Relaxed structures from a DFT study of Mo on Si's site in a stack of amorphous SiO2 between Mo(110) electrodes with 1.8 more O per nm²

They can include metastable forms and reference structures, such as a clean host or a free molecule. Learned potentials proposed many of the starting structures, and made any amorphous part.

A periodic cell (Mo81O88Si41, net moment 2 μB), relaxed in HSE06:
210
Lattice="10.3305 0 0 -0.961 10.8722 0 0.6395 -0.0669 28.3016" pbc="T T T"
Mo 0.25 2.465 0.036
Mo 0.156 5.164 0.009
Mo 2.985 1.758 0.128
Mo 8.029 3.118 0.079
Mo 5.349 3.792 0.1
Mo 2.785 4.311 0.105
Mo 7.771 5.904 0.126
Mo 5.126 6.465 0.088
Mo 2.466 7.194 0.098
Mo -0.049 7.814 0.136
Mo 7.383 8.567 0.103
Mo -0.435 10.672 0.067
Mo 8.18 0.46 0.159
Mo 2.123 9.882 0.226
Mo 4.403 -0.004 2.176
Mo 9.385 1.388 2.21
Mo 6.743 2.102 2.24
Mo 1.463 3.43 2.224
Mo 9.155 4.107 2.238
Mo 6.531 4.789 2.234
Mo 3.893 5.474 2.203
Mo 8.918 6.807 2.21
Mo 6.247 7.518 2.199
Mo 8.695 9.533 2.197
Mo 6.036 10.264 2.213
Mo 1.68 0.733 2.273
Mo 4.159 2.734 2.253
Mo 1.232 6.129 2.265
Mo 3.64 8.17 2.252
Mo 0.996 8.875 2.25
Mo 8.201 0.379 4.427
Mo 5.572 1.054 4.447
Mo 2.916 1.713 4.439
Mo 7.983 3.087 4.433
Mo 2.682 4.437 4.444
Mo 7.718 5.812 4.436
Mo 5.063 6.489 4.442
Mo 2.446 7.162 4.443
Mo -0.208 7.851 4.446
Mo 7.474 8.531 4.427
Mo 4.839 9.202 4.43
Mo -0.46 10.587 4.448
Mo 0.255 2.435 4.472
Mo 5.32 3.772 4.453
Mo 0.032 5.145 4.465
Mo 2.197 9.89 4.46
Mo 4.373 0.021 6.608
Mo 6.509 4.766 6.634
Mo 3.848 5.479 6.649
Mo 6.278 7.517 6.603
Mo 1.012 8.873 6.62
Mo 1.681 0.735 6.681
Mo 9.39 1.401 6.705
Mo 6.735 2.066 6.688
Mo 4.091 2.74 6.683
Mo 1.46 3.429 6.66
Mo 9.135 4.124 6.685
Mo 1.22 6.135 6.694
Mo 8.894 6.85 6.654
Mo 3.639 8.163 6.667
Mo 8.686 9.559 6.678
Mo 6.044 10.201 6.651
Mo 5.605 0.99 8.74
Mo 2.963 1.632 8.729
Mo 7.694 5.922 8.736
Mo 5.133 6.444 8.718
Mo 4.84 9.277 8.718
Mo 2.183 9.894 8.718
Mo 8.242 0.456 8.799
Mo -0.04 5.093 8.772
Mo -0.251 7.897 8.808
Mo -0.414 10.394 8.842
Mo 0.169 2.559 8.875
Mo 7.853 3.071 8.866
Mo 5.228 3.921 8.884
Mo 2.603 4.335 8.904
Mo 2.501 7.266 8.889
Mo 7.361 8.548 8.934
O 1.842 2.713 9.957
O 9.331 6.287 10.248
O 9.796 0.675 10.309
O 6.398 3.117 10.505
O 4.092 6.893 10.49
O 7.045 8.471 10.844
Si 1.208 8.691 10.776
Si 4.238 5.285 10.862
O 2.658 4.935 11.277
Si 9.772 6.515 11.83
O 1.78 9.83 11.81
Si 9.78 0.554 11.947
O 0.637 7.604 11.874
Si 6.464 3.831 11.975
O 5.24 4.886 12.124
O 8.042 4.315 12.227
O 0.188 5.134 12.327
Si 7.614 8.573 12.338
O 8.471 9.945 12.439
O 0.903 0.844 12.51
O 8.827 1.704 12.546
Si 1.728 4.661 12.572
O 8.53 7.231 12.623
O 1.91 3.127 13.028
O 4.056 9.959 13.01
Si 2.452 10.09 13.241
O 6.622 2.803 13.263
Si 8.267 3.03 13.271
O 6.452 8.776 13.454
Si 1.718 1.641 13.622
O 3.041 0.718 13.807
O 2.319 5.525 13.78
Si 5.09 9.335 14.094
O 1.994 8.989 14.364
O 9.124 3.35 14.604
O 4.37 8.066 14.796
O 0.915 1.824 15.033
O 5.241 10.557 15.17
Si 2.328 5.217 15.361
Si 2.891 8.16 15.454
O 5.388 2.32 15.576
Si 10.351 3.041 15.665
O 3.712 4.434 15.682
O 1.015 4.337 15.81
O 2.31 6.726 15.947
Si 6.09 0.956 16.133
Si 4.976 3.691 16.345
O 7.603 1.293 16.543
O 6.29 4.635 16.598
O 3.003 9.061 16.783
O 9.709 2.603 17.107
O 5.205 6.911 17.281
O 5.207 0.647 17.497
Si 8.672 1.485 17.726
Si 6.386 5.82 17.708
O 4.528 3.272 17.838
O 0.397 9.668 17.933
Mo 2.172 10.264 17.938
O 9.446 0.112 18.013
O 7.935 6.26 17.953
O 2.935 1.283 18.341
Si 4.444 1.807 18.458
Si 4.452 6.709 18.743
O 2.898 6.226 18.845
Si 9.436 9.981 18.828
O 0.151 6.516 19.01
O 8.705 8.55 19.007
O 7.831 1.798 19.099
Si 8.903 6.949 19.093
O 5.597 5.579 19.156
O 4.64 8.088 19.525
O 5.257 1.773 19.843
Si 1.573 6.34 19.817
O 2.546 9.941 19.752
O 5.702 10.445 20.145
Si 6.737 1.192 20.163
O -0.468 10.669 20.235
O 8.326 6.521 20.54
O 1.469 5.014 20.744
Si 5.175 9.026 20.715
O 1.844 7.593 20.787
Si 2.382 9.088 21.096
O 6.458 8.317 21.384
O 7.098 1.662 21.65
Si 7.37 7.024 21.725
O 3.895 9.117 21.732
Si -0.129 10.54 21.815
O 1.254 9.735 22.051
Si 1.324 4.424 22.236
O 6.424 5.827 22.196
O 10.339 3.466 22.346
O 8.881 9.817 22.41
O 1.052 1.069 22.585
O 2.572 3.437 22.64
O 8.247 7.413 23.025
Si 7.441 1.572 23.205
Si 10.391 2.133 23.287
O 4.929 4.215 23.335
O 1.277 5.631 23.323
O 9.011 1.309 23.399
Si 5.787 5.531 23.633
Si 8.392 8.893 23.625
O 7.238 3.005 23.876
Si 3.588 3.55 23.892
O 6.547 0.479 23.99
O 4.857 6.72 24.164
O 7.05 9.296 24.438
O 9.639 8.898 24.656
O 4.004 2.26 24.78
O 0.469 2.633 24.777
O 6.895 5.307 24.816
O 4.364 9.132 24.811
Si 1.784 5.669 24.884
O 2.953 4.562 24.973
Si 5.697 10.059 24.957
O 2.468 7.148 25.136
Si 4.045 7.6 25.232
Si 7.244 3.797 25.256
O 0.483 5.125 25.756
Si 10.37 3.507 26.113
O 8.649 3.626 26.056
O 6.031 3.225 26.188
Si 9.732 8.914 26.226
Si 4.526 2.388 26.352
O 5.779 10.434 26.54
O 4.606 7.451 26.793
O 0.876 9.223 26.826
O 9.24 7.515 26.949
O 8.807 10.038 26.999
O 2.487 5.561 27.276
Mo 5.527 9.099 28.191
Mo 6.154 0.859 28.281

A periodic cell (Mo80O88Si42), relaxed in HSE06:
210
Lattice="10.3305 0 0 -0.961 10.8722 0 0.6395 -0.0669 28.3016" pbc="T T T"
Mo 0.244 2.455 0.039
Mo 0.145 5.147 -0.001
Mo 2.975 1.749 0.131
Mo 8.023 3.108 0.077
Mo 5.338 3.777 0.092
Mo 2.786 4.306 0.097
Mo 7.765 5.883 0.134
Mo 5.124 6.459 0.073
Mo 2.457 7.185 0.087
Mo -0.081 7.788 0.11
Mo 7.38 8.569 0.075
Mo -0.439 10.665 0.073
Mo 8.177 0.453 0.159
Mo 2.111 9.866 0.211
Mo 9.385 1.383 2.213
Mo 6.746 2.1 2.235
Mo 1.462 3.429 2.224
Mo 9.159 4.103 2.237
Mo 6.533 4.79 2.224
Mo 3.892 5.47 2.194
Mo 8.922 6.805 2.205
Mo 6.247 7.517 2.191
Mo 3.644 8.166 2.232
Mo 0.997 8.872 2.237
Mo 8.697 9.53 2.191
Mo 6.039 10.255 2.209
Mo 3.444 10.861 2.167
Mo 1.683 0.729 2.273
Mo 4.161 2.732 2.251
Mo 1.232 6.13 2.252
Mo 8.202 0.379 4.425
Mo 5.575 1.05 4.443
Mo 2.918 1.709 4.434
Mo 7.983 3.084 4.434
Mo 5.322 3.769 4.449
Mo 2.682 4.438 4.438
Mo 7.721 5.806 4.434
Mo 5.066 6.488 4.434
Mo 2.446 7.16 4.436
Mo -0.207 7.844 4.438
Mo 7.478 8.527 4.423
Mo 4.842 9.2 4.42
Mo 2.199 9.884 4.449
Mo -0.459 10.583 4.443
Mo 0.258 2.436 4.47
Mo 0.034 5.143 4.464
Mo 4.384 0.027 6.597
Mo 6.517 4.764 6.633
Mo 3.852 5.475 6.645
Mo 6.282 7.516 6.596
Mo 1.01 8.873 6.615
Mo 6.051 10.197 6.648
Mo 1.689 0.737 6.674
Mo 9.396 1.4 6.709
Mo 6.74 2.071 6.685
Mo 4.093 2.746 6.676
Mo 1.466 3.43 6.662
Mo 9.141 4.125 6.693
Mo 1.228 6.136 6.696
Mo 8.9 6.855 6.657
Mo 3.64 8.162 6.664
Mo 8.687 9.561 6.671
Mo 5.582 0.98 8.704
Mo 2.965 1.631 8.729
Mo 7.702 5.936 8.734
Mo 5.137 6.444 8.704
Mo 4.839 9.27 8.719
Mo 2.176 9.878 8.702
Mo 8.254 0.473 8.8
Mo -0.03 5.098 8.778
Mo -0.251 7.907 8.797
Mo 0.181 2.56 8.884
Mo 7.856 3.06 8.882
Mo 5.238 3.931 8.907
Mo 2.618 4.333 8.912
Mo 2.505 7.269 8.885
Mo 7.369 8.547 8.931
Mo -0.408 10.402 8.86
O 1.857 2.724 9.965
O 9.826 0.712 10.334
O 9.344 6.299 10.255
O 6.493 3.267 10.538
O 4.085 6.925 10.463
O 7.046 8.495 10.832
Si 1.21 8.82 10.777
Si 4.247 5.323 10.874
O 2.677 4.978 11.315
Si 9.788 6.583 11.829
O 0.658 7.666 11.81
O 1.76 9.896 11.876
Si 9.761 0.642 11.98
Si 6.527 3.969 12.011
O 5.268 4.985 12.139
O 8.085 4.502 12.292
Si 7.573 8.626 12.341
O 0.223 5.234 12.381
O 8.921 1.912 12.501
O 8.278 10.083 12.476
O 0.869 0.812 12.634
Si 1.75 4.723 12.618
O 8.572 7.346 12.618
O 1.864 3.166 13.013
O 4.035 9.966 13.053
O 6.708 2.928 13.284
Si 8.347 3.189 13.299
Si 2.442 10.157 13.297
O 6.373 8.676 13.435
Si 1.718 1.694 13.66
O 3.067 0.806 13.821
O 2.377 5.559 13.831
Si 5.122 9.421 14.124
O 1.978 9.087 14.446
O 9.2 3.479 14.642
O 5.518 10.75 14.964
O 0.97 1.931 15.091
O 4.379 8.357 15.092
Si 2.375 5.33 15.425
O 5.383 2.38 15.493
Si 2.844 8.346 15.612
Si 0.084 3.151 15.716
O 3.747 4.544 15.788
O 1.06 4.457 15.878
Si 6.263 1.093 15.979
O 2.348 6.846 15.999
O 7.746 1.565 16.379
Si 4.907 3.626 16.416
O 6.257 4.458 16.84
O 2.741 9.239 16.954
O 9.814 2.7 17.176
O 5.546 0.63 17.354
O 5.226 6.795 17.358
Si 8.702 1.588 17.669
O 0.33 9.833 17.736
O 4.283 2.982 17.765
O 9.357 0.139 17.912
Si 6.387 5.712 17.852
O 7.941 6.165 18.065
Si 1.885 9.992 18.076
O 3.15 0.696 18.262
Si 4.541 1.49 18.303
Si 9.379 10.02 18.693
Si 4.456 6.66 18.815
O 2.896 6.204 18.922
O 8.735 8.547 18.864
O 7.836 1.835 19.045
O 0.177 6.554 19.123
Si 8.915 6.962 19.128
O 5.572 5.526 19.293
O 4.685 8.072 19.522
O 2.2 9.339 19.497
O 5.255 1.587 19.747
Si 1.589 6.26 19.92
Si 6.777 1.157 20.101
O 5.839 10.402 20.117
O 9.804 10.666 20.127
O 8.329 6.657 20.597
O 1.434 4.87 20.735
Si 5.185 9.042 20.695
Si 2.311 8.936 21.04
O 1.945 7.36 21.056
O 6.358 8.296 21.508
O 7.084 1.66 21.597
O 3.818 9.28 21.564
Si -0.196 10.503 21.711
Si 7.344 7.041 21.797
O 1.187 9.692 21.904
Si 1.3 4.329 22.248
O 6.466 5.776 22.218
O 8.83 9.758 22.316
O 10.3 3.398 22.362
O 0.996 1.004 22.525
O 2.549 3.346 22.658
O 8.209 7.417 23.11
Si 7.403 1.541 23.16
Si 10.352 2.052 23.279
O 4.91 4.175 23.31
O 1.266 5.546 23.323
O 8.965 1.234 23.38
Si 5.783 5.477 23.634
Si 8.374 8.93 23.62
O 6.482 0.459 23.932
O 7.229 2.969 23.852
Si 3.584 3.496 23.889
O 4.857 6.676 24.152
O 7.04 9.343 24.435
O 9.64 9.017 24.626
O 4.01 2.213 24.78
O 0.447 2.534 24.772
O 6.871 5.247 24.834
O 4.348 9.091 24.762
Si 1.782 5.61 24.88
Si 5.654 10.057 24.927
O 2.958 4.511 24.973
O 2.461 7.097 25.109
Si 7.241 3.736 25.249
Si 4.037 7.563 25.21
O 0.482 5.053 25.747
O 8.648 3.556 26.041
Si 10.368 3.434 26.103
O 6.038 3.152 26.186
Si 9.749 8.959 26.199
Si 4.515 2.356 26.355
O 5.712 10.435 26.508
O 4.597 7.439 26.773
O 0.893 9.242 26.82
O 9.258 7.549 26.892
O 8.823 10.065 26.997
O 2.473 5.547 27.264
Mo 5.543 9.09 28.167
Mo 6.153 0.853 28.282
